Relaxed surfaces of NiTiAu (P4/nmm)

Miller indices refer to the conventional cell with roughly a = 3.2 Å, c = 8.4 Å. A slab's termination, or an adsorbate's site, needn't be the most stable one. Unless it was free, the lattice is the bulk crystal's, which may come from another functional.

A (001) slab (4 Au, 4 Ni and 4 Ti atoms), relaxed in r2SCAN+rVV10:
12
Lattice="3.2181 0 0 0 3.2181 0 0 0 29.6151" pbc="T T F"
Au 0.805 0.805 7.301
Ti 2.414 2.414 8.848
Ni 0.805 0.805 10.036
Ni 2.414 2.414 11.273
Ti 0.805 0.805 12.454
Au 2.414 2.414 13.945
Au 0.805 0.805 15.67
Ti 2.414 2.414 17.161
Ni 0.805 0.805 18.342
Ni 2.414 2.414 19.579
Ti 0.805 0.805 20.767
Au 2.414 2.414 22.314

A (110) slab (10 Au, 10 Ni and 10 Ti atoms), relaxed in r2SCAN+rVV10:
30
Lattice="4.5511 0 0 0 8.322 0 0 0 23.8022" pbc="T T F"
Au 0 3.275 7.282
Au 2.276 5.047 7.282
Ti 2.276 1.796 7.36
Ti 0 6.526 7.36
Ni 0 0.635 7.58
Ni 2.276 7.687 7.58
Ti 0 1.828 9.618
Au 2.276 3.313 9.593
Au 0 5.009 9.593
Ti 2.276 6.494 9.618
Ni 2.276 0.669 9.656
Ni 0 7.653 9.656
Ni 0 0.633 11.901
Ti 2.276 1.823 11.901
Au 0 3.316 11.901
Au 2.276 5.006 11.901
Ti 0 6.499 11.901
Ni 2.276 7.689 11.901
Ni 2.276 0.669 14.146
Ni 0 7.653 14.146
Ti 0 1.828 14.184
Au 2.276 3.313 14.209
Au 0 5.009 14.209
Ti 2.276 6.494 14.184
Ni 0 0.635 16.222
Ni 2.276 7.687 16.222
Ti 2.276 1.796 16.443
Ti 0 6.526 16.443
Au 0 3.275 16.52
Au 2.276 5.047 16.52

A (111) slab (10 Au, 10 Ni and 10 Ti atoms), relaxed in r2SCAN+rVV10:
30
Lattice="4.5511 0 0 2.2756 8.6275 0 0 0 25.2189" pbc="T T F"
Au 4.551 4.059 7.489
Ti 2.276 5.517 7.814
Ni 4.551 6.544 8.335
Ni 2.276 7.727 8.622
Ti 2.276 0.274 8.744
Au 4.551 1.669 8.883
Au 2.276 3.31 9.371
Ti 4.551 4.806 9.99
Ni 2.276 5.898 10.228
Ni 4.551 7.161 10.726
Ti 2.276 8.343 10.907
Au 2.276 1.133 11.274
Au 4.551 2.725 11.692
Ti 2.276 4.153 12.072
Ni 4.551 5.293 12.521
Ni 2.276 6.56 12.698
Ti 4.551 7.701 13.147
Au 4.551 0.501 13.527
Au 2.276 2.093 13.945
Ti 4.551 3.511 14.312
Ni 2.276 4.692 14.493
Ni 4.551 5.956 14.991
Ti 2.276 7.047 15.229
Au 4.551 8.544 15.848
Au 4.551 1.557 16.336
Ti 2.276 2.952 16.475
Ni 4.551 4.126 16.597
Ni 2.276 5.309 16.884
Ti 4.551 6.336 17.405
Au 2.276 7.795 17.73

A (112) slab (12 Au, 12 Ni and 12 Ti atoms), relaxed in r2SCAN+rVV10:
36
Lattice="4.5511 0 0 0 9.4852 0 0 0 26.0803" pbc="T T F"
Au 0 5.082 7.607
Ni 0 9.301 7.812
Ti 2.276 1.08 7.969
Ti 2.276 6.492 8.175
Au 0 2.39 8.364
Ni 0 7.277 9.099
Au 2.276 3.929 9.193
Ni 2.276 8.585 9.258
Ti 0 0.073 10.005
Ti 0 5.185 10.223
Ni 2.276 6.344 10.533
Au 2.276 1.408 10.572
Au 0 2.779 11.442
Ni 0 7.2 11.607
Ti 2.276 8.407 11.899
Ti 2.276 4.127 12.053
Au 0 0.151 12.705
Ni 0 5.018 12.934
Ni 2.276 6.309 13.147
Au 2.276 1.692 13.375
Ti 0 7.201 14.028
Ti 0 2.921 14.181
Ni 2.276 4.127 14.474
Au 2.276 8.549 14.639
Au 0 0.434 15.508
Ni 0 4.984 15.547
Ti 2.276 6.142 15.857
Ti 2.276 1.769 16.075
Ni 0 2.742 16.823
Au 0 7.399 16.887
Ni 2.276 4.051 16.981
Au 2.276 8.938 17.716
Ti 0 4.835 17.905
Ti 0 0.762 18.111
Ni 2.276 2.026 18.268
Au 2.276 6.246 18.474
